Relaxed structures: Fm-3m TiN(100) on P-31m CdAs2O6(10-10)

5 cells of TiN(100) on 2 of CdAs2O6(10-10), with [01-3] along [1-21-3]; the film is strained by +3.1% and +2.4% in the plane and −0.9% along its normal. The learned potential PET-MAD placed the film on the substrate, for up to three pairs of terminations. DFT then relaxed up to 6 Å on each side of the interface, with the rest of the substrate held and the rest of the film rigid, and the same atoms of each slab alone.

The interface (20 As, 10 Cd, 30 N, 60 O and 30 Ti atoms), relaxed in r2SCAN+rVV10:
150
Lattice="4.8442 4.8772 0 -4.8442 4.8772 0 0 0 48" pbc="T T F"
O 1.259 3.412 7.346
O 1.259 8.289 7.346
O -1.245 1.444 7.364
O -1.245 6.322 7.364
As -2.419 7.308 7.965
As 2.425 7.308 7.965
Cd -0.002 4.877 8.967
Cd 4.842 4.877 8.967
O -1.722 3.436 9.29
O 3.122 3.436 9.29
O -3.124 6.314 9.292
O 1.72 6.314 9.292
As -2.422 7.314 10.7
As 2.422 7.314 10.7
O -0.917 1.403 10.812
O 0.917 3.471 10.811
O -0.917 6.28 10.812
O 0.917 8.349 10.811
O -1.513 3.456 11.896
O 3.331 3.456 11.896
O -3.331 6.298 11.898
O 1.514 6.298 11.898
As 0 2.437 12.036
As 0 7.315 12.036
O -0.602 1.415 13.438
O 0.602 3.462 13.438
Cd -2.422 4.877 13.438
Cd 2.422 4.877 13.438
O -0.602 6.293 13.438
O 0.602 8.339 13.438
As 0 2.439 14.836
As 0 7.316 14.836
O -1.512 3.462 15.014
O 3.332 3.462 15.014
O -3.332 6.293 15.014
O 1.512 6.293 15.014
O -0.91 1.415 16.057
O 0.91 3.462 16.057
O -0.91 6.293 16.057
O 0.91 8.339 16.057
As -2.422 2.439 16.235
As 2.422 2.439 16.235
Cd 0 0 17.633
O -1.82 3.462 17.633
O 3.025 3.462 17.633
Cd 0 4.877 17.633
O -3.025 6.293 17.633
O 1.82 6.293 17.633
As -2.422 2.439 19.031
As 2.422 2.439 19.031
O -0.91 1.415 19.209
O 0.91 3.462 19.209
O -0.91 6.293 19.209
O 0.91 8.339 19.209
O -1.512 3.462 20.252
O 3.332 3.462 20.252
O -3.332 6.293 20.252
O 1.512 6.293 20.252
As 0 2.439 20.43
As 0 7.316 20.43
O -0.602 1.415 21.828
O 0.602 3.462 21.828
Cd -2.422 4.877 21.828
Cd 2.422 4.877 21.828
O -0.602 6.293 21.828
O 0.602 8.339 21.828
As 0 2.441 23.241
As 0 7.315 23.209
O -1.529 3.43 23.39
O 3.341 3.471 23.362
O -3.316 6.322 23.39
O 1.503 6.285 23.36
O -0.908 6.302 24.439
O 0.903 8.331 24.439
O -0.903 1.403 24.484
O 0.899 3.473 24.486
As 2.441 2.494 24.591
As 2.398 7.266 24.593
O -1.856 3.423 25.976
O 3.124 3.492 25.988
O -2.983 6.328 25.973
O 1.726 6.254 25.983
Cd -4.673 4.775 26.125
Cd -0.213 5.034 26.183
As -2.085 2.203 27.33
As 2.121 2.648 27.343
O 0.489 0.844 28.135
O -0.469 3.972 28.138
O -1.4 6.735 28.144
O 1.438 7.832 28.164
Ti 0.478 0.91 29.852
Ti -0.45 3.902 29.86
Ti -1.416 6.768 30.08
Ti 1.449 7.798 30.081
N -1.455 1.902 30.178
N 1.485 2.91 30.178
N -2.406 4.846 30.219
N 0.517 5.805 30.197
N -0.488 8.762 30.198
Ti 2.437 4.845 30.306
N 0.499 0.947 32.236
Ti -1.422 1.973 32.233
Ti 1.453 2.839 32.233
N -0.468 3.866 32.235
Ti -2.407 4.846 32.224
N 2.437 4.845 32.235
N -1.438 6.796 32.211
N 1.469 7.771 32.213
Ti 0.454 5.804 32.25
Ti -0.424 8.763 32.25
Ti 0.503 0.953 34.337
Ti -0.473 3.861 34.337
Ti 2.437 4.845 34.297
Ti -1.441 6.78 34.312
Ti 1.471 7.788 34.313
N -1.435 1.922 34.355
N 1.466 2.892 34.355
N -2.407 4.845 34.355
N 0.501 5.818 34.361
N -0.47 8.75 34.361
N 0.498 0.943 36.43
N -0.471 3.869 36.43
N 2.436 4.845 36.43
N -1.44 6.796 36.43
N 1.467 7.771 36.43
Ti -1.436 1.92 36.453
Ti 1.47 2.896 36.453
Ti -2.405 4.847 36.453
Ti 0.501 5.822 36.453
Ti -0.467 8.748 36.453
Ti 0.5 0.943 38.518
N -1.44 1.918 38.539
N 1.467 2.893 38.539
Ti -0.469 3.869 38.518
N -2.408 4.844 38.539
Ti 2.438 4.845 38.518
N 0.498 5.82 38.539
Ti -1.438 6.796 38.518
Ti 1.469 7.771 38.518
N -0.471 8.746 38.539
Ti -1.439 1.918 40.494
Ti 1.467 2.893 40.494
Ti -2.408 4.844 40.494
Ti 0.498 5.82 40.494
Ti -0.47 8.746 40.494
N 0.497 0.944 40.65
N -0.472 3.87 40.65
N 2.435 4.846 40.65
N -1.44 6.797 40.65
N 1.466 7.772 40.65

The strained slab of Fm-3m TiN(100) alone (30 N and 30 Ti atoms), relaxed in r2SCAN+rVV10:
60
Lattice="4.8442 4.8772 0 -4.8442 4.8772 0 0 0 24" pbc="T T F"
N -1.435 1.928 6.752
N 1.472 2.904 6.752
N -2.404 4.855 6.752
N 0.503 5.83 6.752
N -0.466 8.756 6.752
Ti 0.503 0.952 6.902
Ti -0.467 3.879 6.902
Ti 2.44 4.854 6.902
Ti -1.435 6.805 6.902
Ti 1.471 7.78 6.902
N 0.502 0.953 8.854
Ti -1.435 1.929 8.893
Ti 1.472 2.904 8.893
N -0.466 3.879 8.854
Ti -2.404 4.855 8.893
N 2.44 4.854 8.854
Ti 0.503 5.83 8.893
N -1.435 6.805 8.854
N 1.471 7.781 8.854
Ti -0.466 8.757 8.893
Ti 0.502 0.953 10.942
Ti -0.467 3.879 10.943
Ti 2.44 4.855 10.942
Ti -1.436 6.805 10.943
Ti 1.471 7.781 10.942
N -1.435 1.929 10.979
N 1.471 2.904 10.979
N -2.404 4.855 10.979
N 0.502 5.83 10.979
N -0.467 8.756 10.979
N 0.5 0.952 13.034
N -0.469 3.878 13.034
N 2.438 4.854 13.034
N -1.437 6.805 13.034
N 1.469 7.78 13.034
Ti -1.434 1.929 13.058
Ti 1.472 2.905 13.058
Ti -2.403 4.856 13.058
Ti 0.504 5.831 13.058
Ti -0.465 8.758 13.058
Ti 0.502 0.952 15.123
N -1.437 1.927 15.143
N 1.469 2.903 15.143
Ti -0.467 3.879 15.123
N -2.406 4.854 15.143
Ti 2.44 4.854 15.123
N 0.5 5.829 15.143
Ti -1.436 6.805 15.123
Ti 1.471 7.78 15.123
N -0.469 8.755 15.143
Ti -1.437 1.927 17.099
Ti 1.47 2.903 17.099
Ti -2.406 4.854 17.099
Ti 0.501 5.829 17.099
Ti -0.468 8.755 17.099
N 0.499 0.953 17.255
N -0.469 3.88 17.255
N 2.437 4.855 17.255
N -1.438 6.806 17.255
N 1.468 7.781 17.255
